Relaxed structures: I41/amd Sn(100) on P63/mmc C(0001)

2 cells of Sn(100) on 7 of C(0001), with [01-1] along [5-4-10]; the film is strained by +2.0% and −3.6% in the plane and +1.5% along its normal. The learned potential PET-MAD placed the film on the substrate, for up to three pairs of terminations. DFT then relaxed up to 6 Å on each side of the interface, with the rest of the substrate held and the rest of the film rigid, and the same atoms of each slab alone.

The interface (C56Sn16), relaxed in r2SCAN+rVV10:
72
Lattice="-1.228 6.3809 0 -4.912 -4.2539 0 0 0 35.84" pbc="T T F"
C -4.931 -2.84 6.505
C -3.703 -2.132 6.505
C -3.703 -0.713 6.505
C -1.247 -0.713 6.505
C -4.931 -0.005 6.505
C -2.475 -0.005 6.505
C -0.019 -0.005 6.505
C -4.931 1.413 6.505
C -2.475 1.413 6.505
C -3.703 2.122 6.505
C -1.247 2.122 6.505
C -3.703 3.54 6.505
C -1.247 3.54 6.505
C -2.475 4.249 6.505
C -3.69 -2.129 10.009
C -4.918 -1.42 10.009
C -2.462 -1.42 10.009
C -4.918 -0.002 10.009
C -2.462 -0.002 10.009
C -0.006 -0.002 10.009
C -3.69 0.707 10.009
C -1.234 0.707 10.009
C -3.69 2.125 10.009
C -1.234 2.125 10.009
C -4.918 2.834 10.009
C -2.462 2.834 10.009
C -2.462 4.252 10.009
C -1.234 4.961 10.009
C -4.848 -2.877 13.348
C -3.62 -2.169 13.348
C -3.619 -0.75 13.348
C -1.163 -0.749 13.348
C -4.848 -0.043 13.348
C -2.391 -0.042 13.348
C -4.847 1.376 13.348
C -2.39 1.377 13.348
C -6.075 2.085 13.348
C -3.619 2.084 13.348
C -1.163 2.086 13.348
C -3.62 3.503 13.348
C -1.165 3.505 13.348
C -2.393 4.212 13.348
C -3.617 -2.072 16.712
C -4.845 -1.364 16.712
C -2.389 -1.363 16.714
C -4.845 0.055 16.712
C -2.389 0.056 16.712
C -3.617 0.763 16.714
C -1.162 0.765 16.712
C -6.074 2.182 16.712
C -3.618 2.183 16.713
C -1.162 2.184 16.712
C -4.846 2.891 16.712
C -2.39 2.891 16.713
C -2.389 4.31 16.712
C -1.161 5.018 16.712
Sn -2.537 -1.315 20.374
Sn -5.548 -0.244 20.355
Sn -0.215 0.832 20.362
Sn -3.234 1.939 20.365
Sn -5.035 -3.49 23.325
Sn -2.668 -1.355 23.333
Sn -5.643 -0.15 23.319
Sn -3.095 1.956 23.326
Sn -4.9 -3.311 26.321
Sn -2.444 -1.184 26.321
Sn -3.317 1.786 26.312
Sn -0.861 3.913 26.312
Sn -2.652 -1.351 29.297
Sn -5.575 -0.156 29.288
Sn -0.196 0.776 29.297
Sn -3.119 1.971 29.288

The strained slab of I41/amd Sn(100) alone (Sn16), relaxed in r2SCAN+rVV10:
16
Lattice="-1.228 6.3809 0 -4.912 -4.2539 0 0 0 22.4" pbc="T T F"
Sn -5.046 -3.408 6.732
Sn -2.588 -1.279 6.733
Sn -5.621 -0.211 6.729
Sn -3.168 1.919 6.728
Sn -2.613 -1.34 9.696
Sn -5.599 -0.15 9.691
Sn -0.155 0.789 9.696
Sn -3.141 1.974 9.691
Sn -4.894 -3.298 12.683
Sn -2.438 -1.171 12.683
Sn -3.311 1.799 12.674
Sn -0.855 3.926 12.674
Sn -2.646 -1.338 15.659
Sn -5.569 -0.143 15.65
Sn -0.19 0.789 15.659
Sn -3.112 1.984 15.65
